Relaxed structures from a DFT study of the gas-phase ligand exchange Cu(iPr-amd) + SiH3N(CH3)2 → Cu(N(CH3)2) + SiH3N(C(CH3)(NCH(CH3)2))(CH(CH3)2); iPr-amd: N,N'-diisopropylacetamidinate

They can include metastable forms and fragments. Learned potentials proposed many of the starting structures.

The reactants' complex (10 C, 1 Cu, 26 H, 3 N and 1 Si atoms, singlet), relaxed in ωB97X-D3(BJ):
41
pbc="F F F"
Cu 0.605 0.883 -0.337
C -2.868 -0.835 0.856
H -2.884 -1.813 1.351
H -3.332 -0.101 1.531
H -3.499 -0.897 -0.044
C -1.462 -0.408 0.475
N -0.403 -1.171 0.573
C -0.478 -2.561 0.985
H -1.192 -2.7 1.823
C -0.921 -3.466 -0.172
H -1.928 -3.195 -0.525
H -0.933 -4.529 0.123
H -0.228 -3.347 -1.021
C 0.897 -2.989 1.501
H 1.224 -2.328 2.319
H 0.886 -4.027 1.872
H 1.642 -2.925 0.689
N -1.255 0.827 -0.025
C -2.279 1.851 -0.093
H -3.273 1.393 -0.253
C -2.336 2.677 1.199
H -3.116 3.456 1.154
H -1.363 3.167 1.367
H -2.538 2.034 2.071
C -1.997 2.753 -1.295
H -2.75 3.552 -1.389
H -1.005 3.224 -1.183
H -1.987 2.164 -2.225
C 3.136 2.174 -0.927
H 4.217 2.088 -1.145
H 2.636 2.649 -1.784
H 3.006 2.824 -0.049
N 2.539 0.853 -0.668
C 3.186 0.187 0.481
H 3.098 0.82 1.376
H 2.675 -0.764 0.686
H 4.257 0.001 0.282
Si 2.494 -0.182 -2.108
H 3.902 -0.45 -2.526
H 1.804 0.563 -3.185
H 1.822 -1.45 -1.763

An intermediate (10 C, 1 Cu, 26 H, 3 N and 1 Si atoms, singlet), relaxed in ωB97X-D3(BJ):
41
pbc="F F F"
Cu 0.491 0.967 1.438
C -2.605 -0.441 -1.149
H -2.522 -0.203 -2.219
H -2.909 -1.494 -1.062
H -3.407 0.174 -0.732
C -1.274 -0.211 -0.452
N -0.201 -0.869 -0.887
C -0.271 -1.828 -1.998
H -1.309 -1.913 -2.343
C 0.558 -1.336 -3.188
H 0.211 -0.346 -3.52
H 0.472 -2.039 -4.032
H 1.622 -1.251 -2.922
C 0.154 -3.224 -1.533
H -0.471 -3.559 -0.691
H 0.052 -3.949 -2.356
H 1.203 -3.232 -1.2
N -1.186 0.628 0.578
C -2.325 1.415 1.056
H -3.25 0.813 1.044
C -2.069 1.791 2.515
H -2.913 2.36 2.936
H -1.169 2.43 2.598
H -1.912 0.891 3.129
C -2.53 2.667 0.199
H -3.369 3.277 0.572
H -1.615 3.283 0.218
H -2.732 2.407 -0.851
C 3.333 1.498 0.928
H 4.309 1.059 0.645
H 2.933 2.028 0.052
H 3.515 2.232 1.734
N 2.396 0.462 1.349
C 2.935 -0.3 2.47
H 3.094 0.341 3.356
H 2.241 -1.108 2.739
H 3.908 -0.758 2.207
Si 1.511 -0.543 -0.053
H 1.554 0.752 -0.847
H 1.055 -1.471 1.062
H 2.494 -1.397 -0.791
